Relaxed structures from a DFT study of interstitial H near the interface of Si4O5N2 on Si(001)

They can include metastable forms and reference structures, such as a clean host or a free molecule. Learned potentials proposed many of the starting structures, and made any amorphous part.

A periodic cell (H13N44O108Si308, charge -1), relaxed in HSE06:
473
Lattice="11.5491 11.5491 0 -11.5491 11.5491 0 -0.5436 -0.5228 28.8671" pbc="T T T"
O -0.637 7.279 0.159
O -0.635 18.829 0.16
O -11.159 11.349 0.329
O -8.249 11.314 0.345
O 0.391 11.348 0.329
O 3.301 11.311 0.346
Si -1.251 11.414 0.525
Si 10.297 11.413 0.526
Si -2.249 3.826 0.574
O 5.151 6.027 0.616
Si -6.608 11.246 0.636
Si 4.942 11.244 0.639
Si -2.249 15.377 0.574
O 5.152 17.576 0.616
Si 2.196 3.563 0.665
Si -6.974 7.535 0.679
Si 4.574 7.535 0.68
Si 2.196 15.111 0.666
Si -6.368 14.839 0.833
Si 5.181 14.838 0.834
Si -2.076 7.442 1.002
Si 2.275 7.581 1.046
Si -2.075 18.992 1.003
Si 2.276 19.129 1.045
Si -9.706 11.348 1.14
Si 1.844 11.346 1.141
Si -1.985 13.334 1.83
Si 9.562 13.331 1.831
O -5.988 8.074 1.855
O 5.56 8.073 1.856
Si 1.798 5.519 2.048
Si -1.993 9.57 1.976
Si 9.555 9.57 1.978
Si 1.798 17.067 2.047
Si -6.066 13.008 2.138
Si 5.482 13.007 2.14
Si -6.082 16.784 2.057
Si 5.468 16.784 2.056
Si -2.169 5.509 2.228
Si -9.706 13.377 2.242
Si 1.846 13.374 2.243
Si -2.168 17.059 2.229
Si -6.014 9.663 2.303
Si 5.535 9.661 2.307
Si 1.817 9.419 2.401
Si 1.817 20.969 2.398
Si -3.968 13.266 3.271
Si 7.58 13.263 3.274
Si -0.191 1.855 3.418
Si -4.154 5.595 3.428
Si -0.15 5.552 3.438
Si -3.931 9.646 3.402
Si 7.618 9.645 3.406
Si -0.189 13.404 3.419
Si -4.154 17.146 3.428
Si -0.147 17.101 3.438
Si 3.649 5.557 3.527
Si -0.212 9.448 3.531
Si 3.65 17.104 3.526
Si -0.21 20.997 3.531
Si -7.848 13.27 3.641
Si 3.701 13.266 3.645
Si -7.859 9.562 3.753
Si 3.69 9.561 3.757
Si -4.049 7.603 4.714
Si 7.5 7.601 4.719
Si -4.051 15.191 4.745
Si 7.497 15.19 4.746
Si -0.193 7.49 4.824
Si -0.187 11.446 4.79
Si 11.366 11.446 4.79
Si -3.966 11.48 4.827
Si 7.582 11.478 4.832
Si -0.194 19.039 4.824
Si -0.175 3.694 4.865
Si 3.699 7.509 4.892
Si -7.847 15.228 4.929
Si -0.166 15.244 4.866
Si 3.703 15.227 4.93
Si 3.699 19.059 4.887
Si -7.906 11.446 5.062
Si 3.644 11.443 5.069
Si -2.142 7.527 6.145
Si -2.139 19.078 6.146
Si -2.135 3.692 6.172
Si 1.741 3.673 6.236
Si -5.907 7.55 6.193
Si 1.733 7.531 6.197
Si 5.643 7.553 6.199
Si -5.889 11.423 6.229
Si -2.072 11.441 6.199
Si 5.66 11.41 6.239
Si 9.483 11.439 6.196
Si -5.903 15.219 6.228
Si -2.128 15.239 6.164
Si 1.748 15.226 6.246
Si 5.646 15.209 6.229
Si 1.735 19.078 6.196
Si -9.88 11.432 6.26
Si 1.663 11.43 6.259
Si -2.129 5.623 7.547
Si -2.103 9.476 7.515
Si 1.715 9.476 7.541
Si 9.441 9.48 7.514
Si -2.122 17.165 7.536
Si 1.711 21.021 7.54
Si 1.724 1.777 7.62
Si -5.899 5.619 7.558
Si 1.741 5.615 7.573
Si -5.929 9.478 7.557
Si 5.62 9.469 7.578
Si -5.922 13.312 7.602
Si -2.095 13.338 7.58
Si 1.726 13.324 7.62
Si 5.628 13.304 7.608
Si 9.453 13.335 7.578
Si -5.899 17.171 7.567
Si 1.748 17.172 7.585
Si -0.194 5.63 8.928
Si 3.682 5.606 8.911
Si -7.897 9.493 8.872
Si -4.009 9.486 8.912
Si -0.189 9.484 8.902
Si 3.646 9.482 8.884
Si 7.544 9.474 8.926
Si -7.869 13.297 8.927
Si 3.678 13.291 8.932
Si -3.996 17.153 8.945
Si -0.193 17.181 8.928
Si 3.701 17.177 8.92
Si -0.191 21.035 8.9
Si -0.186 1.777 8.963
Si -4.015 5.625 8.953
Si -4.013 13.304 8.952
Si -0.184 13.326 8.963
Si 7.541 13.296 8.956
Si 3.607 7.559 10.229
Si -0.173 -0.164 10.314
Si -4.028 3.677 10.278
Si -0.172 3.696 10.296
Si -7.881 7.594 10.253
Si -4.019 7.58 10.281
Si -0.181 7.588 10.274
Si -7.886 11.376 10.285
Si -4.024 11.384 10.323
Si -0.174 11.385 10.315
Si 3.663 11.37 10.293
Si 7.526 11.376 10.329
Si -7.856 15.217 10.268
Si -4.036 15.222 10.285
Si -0.174 15.246 10.296
Si 3.689 15.222 10.262
Si -3.96 19.097 10.258
Si -0.159 19.14 10.272
H 5.621 9.327 10.526
Si 5.586 7.923 11.424
Si -2.111 3.645 11.615
Si 1.774 3.663 11.634
Si -2.091 7.61 11.625
Si -5.964 7.667 11.607
Si -2.112 15.2 11.614
Si 1.774 15.208 11.633
Si 5.6 15.233 11.632
Si -5.952 15.284 11.649
Si 1.758 19.111 11.648
Si -2.063 19.151 11.627
Si 1.732 7.548 11.653
Si -9.784 11.38 11.684
Si -5.981 11.4 11.663
Si -2.092 11.396 11.682
Si 1.765 11.379 11.686
Si 5.568 11.356 11.665
Si 9.458 11.397 11.682
Si 5.521 5.835 12.73
Si -2.064 5.617 12.836
Si -6.009 5.699 12.836
Si -2.072 17.168 12.843
Si 1.763 5.588 12.969
Si -5.983 13.331 13.003
Si 5.565 13.298 13.002
Si 1.757 17.14 12.956
Si -2.104 1.764 13.054
Si 1.749 1.759 13.054
Si -9.746 9.463 13.075
Si -5.931 9.532 13.107
Si -2.098 9.497 13.074
Si 1.813 9.46 13.077
Si 9.442 9.496 13.075
Si -2.105 13.316 13.051
Si 1.75 13.305 13.057
Si 5.625 9.55 13.177
Si -4.032 5.779 14.027
Si -4.072 17.351 13.984
Si -0.21 5.44 14.244
Si -0.213 16.992 14.241
Si 3.732 5.687 14.268
Si 3.698 17.226 14.297
Si -0.182 1.714 14.434
Si -0.145 9.421 14.392
Si -4.071 13.294 14.371
Si -0.182 13.264 14.433
Si 7.479 13.282 14.375
Si -7.871 13.373 14.425
Si 3.681 13.369 14.427
Si -0.154 20.971 14.391
Si -7.836 9.464 14.52
Si -3.992 9.633 14.51
Si 7.564 9.638 14.544
Si 3.71 9.468 14.551
Si -4.218 3.868 15.277
Si -4.225 15.444 15.25
Si -0.119 7.364 15.524
Si -0.123 18.914 15.523
Si -4.015 7.548 15.574
Si -4.015 19.088 15.569
Si 3.608 3.83 15.72
Si 3.606 15.363 15.734
Si -0.267 3.619 15.827
Si -11.738 11.317 15.8
Si -0.187 11.318 15.801
Si -7.818 11.459 15.804
Si 3.722 11.466 15.819
Si -0.268 15.17 15.823
Si -7.808 7.473 15.859
Si 3.739 7.465 15.859
Si -3.932 11.551 16.048
Si 7.625 11.553 16.063
Si -2.484 3.868 16.742
Si -2.492 15.419 16.724
Si -2.061 7.083 16.763
Si -5.93 16.003 16.773
Si 5.619 15.999 16.782
Si -2.068 18.624 16.76
Si -5.762 6.8 16.935
Si 5.787 6.801 16.932
Si 1.698 6.873 16.914
Si 1.693 18.427 16.912
Si 1.704 4.373 17.048
Si -9.806 11.745 17.009
Si 1.737 11.76 17.017
H -9.826 13.244 17.007
H 1.694 13.259 17.022
Si 1.699 15.925 17.052
Si -5.979 11.517 17.302
Si 5.572 11.524 17.309
N -2.258 5.434 17.412
N -2.257 16.975 17.412
Si -1.876 11.518 17.466
Si 9.675 11.521 17.469
O -3.264 14.305 17.739
O -3.255 2.77 17.771
O 1.393 7.833 18.223
O -6.194 10.126 18.206
O 5.355 10.131 18.211
O 1.394 19.384 18.223
O -5.514 15.501 18.319
O 6.032 15.507 18.331
N -1.792 7.643 18.403
O -2.086 10.24 18.446
O 9.471 10.24 18.447
N -5.911 12.901 18.418
N 5.64 12.906 18.428
N -1.794 19.188 18.399
O -1.308 1.118 18.535
O 1.98 3.715 18.539
O -5.255 6.982 18.492
O 6.296 6.981 18.491
O -1.314 12.666 18.533
O 1.978 15.271 18.544
Si -4.656 14.15 18.58
Si 6.893 14.157 18.597
Si -1.854 6.02 18.943
Si -1.854 17.566 18.941
Si -9.706 11.507 19.346
Si 1.841 11.509 19.349
Si -2.167 8.947 19.409
Si -2.165 20.494 19.406
O -0.427 5.462 19.465
Si -7.124 9.954 19.549
O -0.425 17.012 19.465
O -8.13 8.679 19.567
O 3.417 8.681 19.569
Si 4.424 9.956 19.551
N -7.993 11.457 19.608
N 3.554 11.459 19.614
Si 1.812 8.379 19.676
Si 1.814 19.928 19.677
Si -7.015 12.881 19.781
Si 4.533 12.882 19.789
N 1.044 1.495 19.942
Si -4.411 7.074 19.875
N 1.041 13.048 19.944
Si -4.41 18.625 19.872
Si -0.679 1.321 20.034
Si 1.918 3.049 20.017
N -3.751 8.677 20.012
N 7.8 8.679 20.011
N -10.358 9.995 20.038
N 1.188 9.996 20.038
Si -0.682 12.871 20.032
Si 1.917 14.6 20.021
N -3.065 5.94 20.125
O -4.144 13.861 20.08
O 7.397 13.87 20.099
N -3.064 17.49 20.125
N -8.073 14.079 20.566
N 3.474 14.081 20.571
O 1.355 7.113 20.676
O -1.175 9.035 20.743
O 1.357 18.663 20.675
O -1.17 20.581 20.739
Si 0.442 5.716 20.813
O -6.14 9.72 20.808
O 5.41 9.719 20.809
O -3.994 11.251 20.827
O 7.552 11.254 20.828
Si 0.442 17.267 20.814
O -1.401 2.486 20.907
H -5.41 6.85 20.922
H 6.143 6.852 20.922
O -0.932 11.544 20.908
O 10.62 11.542 20.909
O -1.402 14.038 20.904
O 1.32 4.307 20.96
O 1.32 15.858 20.964
Si -4.539 9.748 21.071
Si 7.011 9.749 21.07
Si -0.095 10.194 21.168
Si -4.506 12.744 21.218
Si 7.038 12.745 21.23
Si -0.093 21.74 21.167
N -6.185 12.724 21.328
N 5.36 12.723 21.338
Si -2.536 5.657 21.728
Si -2.535 17.208 21.728
N -0.801 5.888 22.03
N -0.801 17.439 22.03
H -8.645 12.069 22.08
H 2.895 12.075 22.085
Si -7.672 13.163 22.063
Si 3.872 13.166 22.069
O -2.908 4.162 22.215
O -2.907 15.713 22.215
Si -2.3 2.673 22.265
Si -2.3 14.224 22.263
O -3.571 13.225 22.443
O 7.979 13.221 22.453
O -3.465 6.691 22.561
O -4.248 9.263 22.602
O 7.303 9.264 22.601
O -3.464 18.24 22.563
O -11.001 10.359 22.66
O 0.546 10.362 22.661
Si -4.334 7.813 23.318
Si 7.216 7.815 23.318
O -5.92 7.429 23.374
O 5.629 7.43 23.374
O -1.398 2.439 23.576
O -7.595 13.588 23.637
O 3.95 13.591 23.643
O -1.399 13.986 23.575
H 1.254 4.747 23.724
Si -0.599 6.17 23.72
H 1.256 16.298 23.724
Si -0.598 17.72 23.721
O -0.758 7.75 24.085
O -0.757 19.3 24.086
Si -10.544 10.885 24.151
Si 1.005 10.886 24.153
H -4.476 4.379 24.346
N 0.845 5.461 24.31
O -8.323 8.083 24.347
O 3.226 8.083 24.348
H -4.476 15.931 24.346
N 0.846 17.011 24.31
O -9.045 11.495 24.362
O 2.504 11.495 24.365
O -1.915 5.545 24.451
O -1.914 17.095 24.453
O 0.039 0.541 24.608
O 0.039 12.09 24.61
Si -6.843 7.51 24.699
Si 4.706 7.511 24.7
Si -1.068 1.657 24.946
N -3.732 7.752 24.921
Si -7.967 12.591 24.909
Si 3.581 12.591 24.913
Si -1.069 13.207 24.946
N -3.731 19.302 24.922
N 0.879 9.482 25.123
N 0.88 21.032 25.123
N -4.441 4.954 25.174
N -4.44 16.504 25.175
Si -3.172 6.095 25.315
Si -3.172 17.645 25.315
O -6.941 6.027 25.382
O 4.609 6.028 25.383
Si -0.642 8.755 25.358
O -6.646 11.808 25.423
O 4.903 11.809 25.425
Si -0.641 20.305 25.358
Si -9.357 8.493 25.548
Si 2.192 8.493 25.549
O -1.765 9.905 25.467
O 9.784 9.905 25.468
O -2.338 12.459 25.619
O 9.212 12.459 25.619
N -6.18 8.618 25.835
N 5.369 8.618 25.837
O -0.539 2.763 25.987
Si 1.339 5.541 25.962
Si -4.5 8.832 26.043
Si 7.049 8.832 26.044
N -4.284 10.553 26.041
N 7.265 10.554 26.042
O -0.54 14.313 25.986
Si 1.34 17.09 25.963
O -8.505 13.51 26.125
O 3.042 13.508 26.13
Si -5.811 5.145 26.176
O 1.802 7.067 26.214
Si -5.81 16.695 26.177
O 1.804 18.617 26.214
Si -2.654 11.011 26.269
Si 8.895 11.011 26.27
O 2.47 4.466 26.388
O 2.471 16.015 26.388
O -0.653 7.907 26.727
O -8.598 9.363 26.665
O 2.95 9.362 26.666
Si -5.634 11.463 26.662
Si 5.915 11.463 26.663
O -0.651 19.457 26.728
N -6.452 15.228 26.804
N 5.096 15.227 26.804
N -2.678 6.168 26.936
N -2.677 17.718 26.936
N -0.006 5.244 27.002
Si -8.147 14.842 27.015
Si 3.401 14.841 27.016
N -0.005 16.794 27.003
Si -7.105 9.095 27.189
Si 4.443 9.095 27.191
O -5.09 12.845 27.306
O 6.46 12.845 27.308
Si -0.403 3.605 27.352
O -5.247 6.029 27.426
Si -1.089 6.506 27.424
Si -0.403 15.155 27.352
O -5.246 17.578 27.427
Si -1.088 18.056 27.425
O -4.1 8.379 27.554
O 7.449 8.379 27.556
Si -3.917 6.797 27.946
N -6.463 10.534 27.89
N 5.086 10.534 27.892
O -2.33 11.011 27.86
O 9.219 11.01 27.861
Si -5.483 14.3 27.94
Si 6.066 14.299 27.94
Si -3.916 18.347 27.948
O 0.709 2.842 28.224
O -7.183 7.891 28.245
O 4.365 7.891 28.246
O 0.709 14.39 28.224
O -1.679 3.58 28.308
O -1.678 15.131 28.308
O -4.127 3.42 28.503
O -4.127 14.969 28.503
H 1.217 7.285 28.553
H 1.218 18.834 28.552
N -8.366 14.544 28.729
N 3.183 14.544 28.73
